Relaxed structures: I4/mmm TiH2(101) on P-1 HfZrO4(110) [baddeleyite (110)]

9 cells of TiH2(101) on 2 of HfZrO4(110), with [10-1] along [001]; the film is strained by +4.3% and −2.7% in the plane and −1.3% along its normal. The learned potential PET-MAD placed the film on the substrate, for up to three pairs of terminations. DFT then relaxed up to 6 Å on each side of the interface, with the rest of the substrate held and the rest of the film rigid, and the same atoms of each slab alone.

The interface (72 H, 20 Hf, 80 O, 36 Ti and 20 Zr atoms), relaxed in r2SCAN+rVV10:
228
Lattice="5.2946 0 0 1.6415 14.4732 0 0 0 40.32" pbc="T T F"
O 2.565 4.171 6.639
O 3.386 11.407 6.639
O 5.079 4.26 6.689
O 5.9 11.496 6.689
O 2.279 7.136 6.765
O 3.099 14.373 6.765
O 4.042 0.484 6.968
Zr 3.901 2.577 7.001
O 4.862 7.72 6.968
Zr 4.722 9.813 7.001
Hf 3.81 5.886 7.149
Hf 4.631 13.123 7.149
O 0.282 2.271 8.122
O 1.103 9.508 8.122
Hf 1.251 4.072 8.265
Hf 2.072 11.308 8.265
Zr 0.428 0.232 8.401
Zr 1.248 7.468 8.401
O 2.904 2.699 8.656
O 5.277 5.776 8.723
O 3.725 9.936 8.656
O 6.098 13.013 8.723
O 2.652 5.686 8.836
O 3.473 12.923 8.836
O 1.612 0.665 10.193
O 2.433 7.902 10.193
O 4.253 0.753 10.263
O 1.252 3.63 10.343
O 5.074 7.989 10.263
O 2.072 10.866 10.343
Zr 3.888 6.223 10.505
Zr 4.709 13.46 10.505
Hf 2.961 2.382 10.692
Hf 3.781 9.619 10.692
O 3.889 4.187 10.938
O 4.71 11.424 10.938
O 5.633 5.944 11.661
O 6.454 13.181 11.661
Hf 0.399 0.52 11.972
Hf 1.22 7.757 11.972
Zr 5.626 3.945 12.158
Zr 6.447 11.182 12.158
O 2.972 6.556 12.279
O 3.793 13.792 12.279
O 1.75 2.221 12.423
O 4.397 2.16 12.374
O 5.217 9.397 12.374
O 2.571 9.458 12.423
O 1.611 4.405 13.828
O 2.431 11.642 13.828
O 4.259 4.466 13.877
O 5.08 11.703 13.877
O 0.389 0.071 13.972
O 1.209 7.307 13.972
Zr 3.03 2.681 14.093
Zr 3.851 9.918 14.093
Hf 2.962 6.106 14.28
Hf 3.783 13.343 14.28
O 3.022 0.682 14.591
O 3.843 7.919 14.591
O 4.8 2.428 15.285
O 5.62 9.664 15.285
Hf 5.681 4.24 15.596
Hf 6.501 11.477 15.596
Zr 4.792 0.428 15.783
Zr 5.613 7.665 15.783
O 2.139 3.039 15.903
O 2.959 10.276 15.903
O 1.737 5.941 16.047
O 4.384 5.88 15.999
O 5.204 13.117 15.999
O 2.558 13.178 16.047
O 0.777 0.889 17.452
O 3.425 0.95 17.501
O 1.598 8.125 17.452
O 4.246 8.186 17.501
O 5.67 3.791 17.597
O 6.491 11.027 17.597
Zr 3.017 6.401 17.717
Zr 3.838 13.638 17.717
Hf 2.128 2.589 17.904
Hf 2.949 9.826 17.904
O 3.009 4.402 18.215
O 3.83 11.639 18.215
O 4.81 6.14 18.887
O 5.627 13.377 18.867
Hf 4.845 0.719 19.213
Hf 5.681 7.958 19.201
Zr 4.789 4.163 19.399
Zr 5.57 11.364 19.378
O 2.168 6.744 19.523
O 4.372 9.591 19.619
O 2.98 14.042 19.566
O 3.543 2.36 19.671
O 0.914 2.453 19.708
O 1.717 9.672 19.682
O 0.793 4.634 21.06
O 3.473 4.612 21.136
O 1.538 11.874 21.05
O 4.161 11.868 21.053
O 4.747 0.249 21.179
O 5.75 7.486 21.165
Zr 2.211 2.936 21.363
Zr 2.921 10.114 21.427
Hf 2.211 6.333 21.581
Hf 2.833 13.548 21.583
O 3.152 8.092 21.704
O 2.024 0.97 21.998
O 4.106 2.548 22.744
O 4.586 9.915 22.674
Hf 5.57 11.708 22.703
Hf 4.936 4.341 22.824
Zr 4.868 7.881 22.929
Zr 3.809 0.493 22.983
O 1.601 3.829 23.202
O 3.916 6.033 23.217
O 1.86 10.467 23.194
O 4.185 13.162 23.187
O 6.792 13.412 23.282
O 1.347 6.879 23.365
H 5.842 8.885 24.716
H 0.942 2.227 24.797
H 3.525 4.042 24.768
H 3.359 7.574 24.807
H 5.749 11.975 24.794
H 5.902 5.548 24.859
H 3.419 10.528 24.909
H 3.73 0.817 24.96
H 3.021 13.815 25.038
Ti 1.599 3.968 25.244
Ti 1.465 7.27 25.331
Ti 1.576 10.478 25.324
Ti 4.185 5.743 25.397
Ti 4.477 2.486 25.453
Ti 4.04 12.25 25.485
Ti 6.549 13.709 25.514
Ti 4.223 8.981 25.693
Ti 1.963 0.911 25.759
H 2.385 5.698 25.932
H 2.204 12.14 26.008
H 2.684 2.589 26.105
H 5.184 4.138 26.098
H 5.04 7.318 26.137
H 2.352 8.911 26.073
H 5.036 10.619 26.119
H 0.137 0.928 26.183
H 4.726 13.846 26.165
H 1.709 4.127 27.297
H 4.237 5.721 27.328
H 1.522 7.306 27.33
H 1.393 10.536 27.334
H 4.473 2.515 27.363
H 3.914 12.156 27.377
H 6.418 13.739 27.417
H 1.976 0.906 27.546
H 4.09 8.941 27.492
Ti 2.687 2.592 28.024
Ti 5.223 4.161 27.977
Ti 2.458 5.753 27.977
Ti 5.031 7.336 28.022
Ti 2.261 8.96 28.024
Ti 4.888 10.602 28.027
Ti 2.102 12.182 28.013
Ti 0.146 0.94 28.064
Ti 4.618 13.792 28.065
H 3.644 1.009 28.646
H 0.876 2.613 28.629
H 3.425 4.226 28.614
H 0.67 5.786 28.611
H 3.212 7.391 28.624
H 5.771 9 28.633
H 3.043 10.61 28.625
H 5.591 12.239 28.633
H 2.784 13.846 28.645
H 5.392 0.987 29.92
H 2.633 2.595 29.92
H 5.168 4.203 29.92
H 2.409 5.811 29.92
H 4.945 7.419 29.92
H 2.186 9.027 29.92
H 4.721 10.636 29.92
H 1.962 12.244 29.92
H 4.498 13.852 29.92
Ti 3.583 1.032 30.517
Ti 0.824 2.64 30.517
Ti 3.36 4.249 30.517
Ti 5.895 5.857 30.517
Ti 3.136 7.465 30.517
Ti 5.672 9.073 30.517
Ti 2.913 10.681 30.517
Ti 5.448 12.289 30.517
Ti 2.689 13.897 30.517
H 1.777 1.076 31.152
H 4.312 2.684 31.152
H 1.553 4.292 31.152
H 4.089 5.9 31.152
H 1.329 7.508 31.152
H 3.865 9.116 31.152
H 6.401 10.725 31.152
H 3.642 12.333 31.152
H 6.177 13.941 31.152
H 3.524 1.069 32.423
H 0.765 2.677 32.423
H 3.301 4.285 32.423
H 5.836 5.894 32.423
H 3.077 7.502 32.423
H 5.613 9.11 32.423
H 2.854 10.718 32.423
H 5.389 12.326 32.423
H 2.63 13.934 32.423
Ti 1.718 1.117 32.999
Ti 4.253 2.725 32.999
Ti 1.494 4.333 32.999
Ti 4.03 5.941 32.999
Ti 1.271 7.55 32.999
Ti 3.806 9.158 32.999
Ti 6.342 10.766 32.999
Ti 3.583 12.374 32.999
Ti 6.118 13.982 32.999
H 5.237 1.129 33.782
H 2.478 2.737 33.782
H 5.014 4.345 33.782
H 2.255 5.954 33.782
H 4.79 7.562 33.782
H 2.031 9.17 33.782
H 4.567 10.778 33.782
H 1.808 12.386 33.782
H 4.343 13.994 33.782

The strained slab of I4/mmm TiH2(101) alone (72 H and 36 Ti atoms), relaxed in r2SCAN+rVV10:
108
Lattice="5.2946 0 0 1.6415 14.4732 0 0 0 22.4" pbc="T T F"
H 3.949 0.733 6.619
H 1.19 2.341 6.619
H 3.726 3.949 6.62
H 0.967 5.557 6.62
H 3.503 7.165 6.62
H 6.039 8.774 6.62
H 3.279 10.382 6.62
H 5.815 11.99 6.62
H 3.055 13.598 6.62
Ti 2.171 0.752 7.454
Ti 4.707 2.36 7.454
Ti 1.948 3.968 7.454
Ti 4.484 5.576 7.454
Ti 1.725 7.184 7.454
Ti 4.26 8.793 7.454
Ti 1.501 10.401 7.454
Ti 4.036 12.009 7.454
Ti 6.572 13.617 7.454
H 0.36 0.802 8.012
H 2.895 2.409 8.012
H 5.431 4.018 8.012
H 2.672 5.626 8.012
H 5.208 7.234 8.012
H 2.449 8.842 8.012
H 4.984 10.45 8.012
H 2.225 12.059 8.012
H 4.76 13.667 8.012
H 2.088 0.814 9.309
H 4.623 2.422 9.309
H 1.864 4.03 9.309
H 4.4 5.638 9.309
H 1.641 7.246 9.309
H 4.177 8.854 9.309
H 1.417 10.463 9.309
H 3.953 12.071 9.309
H 6.488 13.679 9.309
Ti 0.28 0.86 9.96
Ti 2.815 2.468 9.96
Ti 5.351 4.076 9.96
Ti 2.592 5.684 9.96
Ti 5.128 7.292 9.96
Ti 2.369 8.9 9.96
Ti 4.904 10.509 9.96
Ti 2.145 12.117 9.96
Ti 4.68 13.725 9.96
H 3.764 0.909 10.56
H 1.005 2.518 10.56
H 3.54 4.125 10.56
H 0.781 5.734 10.56
H 3.317 7.342 10.56
H 5.853 8.95 10.56
H 3.093 10.558 10.56
H 5.629 12.166 10.56
H 2.87 13.774 10.56
H 0.176 0.941 11.845
H 2.711 2.549 11.845
H 5.247 4.157 11.845
H 2.488 5.765 11.845
H 5.023 7.373 11.845
H 2.264 8.981 11.845
H 4.8 10.589 11.845
H 2.041 12.197 11.845
H 4.576 13.806 11.845
Ti 3.662 0.986 12.441
Ti 0.903 2.594 12.441
Ti 3.438 4.202 12.441
Ti 0.679 5.811 12.441
Ti 3.215 7.419 12.441
Ti 5.75 9.027 12.441
Ti 2.991 10.635 12.441
Ti 5.527 12.243 12.441
Ti 2.768 13.851 12.441
H 1.855 1.03 13.077
H 4.391 2.638 13.077
H 1.632 4.246 13.077
H 4.167 5.854 13.077
H 1.408 7.462 13.077
H 3.944 9.07 13.077
H 6.479 10.678 13.077
H 3.72 12.286 13.077
H 6.256 13.895 13.077
H 3.603 1.023 14.348
H 0.844 2.631 14.348
H 3.379 4.239 14.348
H 5.915 5.847 14.348
H 3.156 7.455 14.348
H 5.691 9.064 14.348
H 2.932 10.672 14.348
H 5.468 12.28 14.348
H 2.709 13.888 14.348
Ti 1.796 1.071 14.924
Ti 4.332 2.679 14.924
Ti 1.573 4.287 14.924
Ti 4.108 5.895 14.924
Ti 1.349 7.503 14.924
Ti 3.885 9.111 14.924
Ti 6.42 10.72 14.924
Ti 3.661 12.328 14.924
Ti 6.197 13.936 14.924
H 5.316 1.083 15.706
H 2.557 2.691 15.706
H 5.092 4.299 15.706
H 2.333 5.907 15.706
H 4.869 7.516 15.706
H 2.11 9.124 15.706
H 4.645 10.732 15.706
H 1.886 12.34 15.706
H 4.422 13.948 15.706
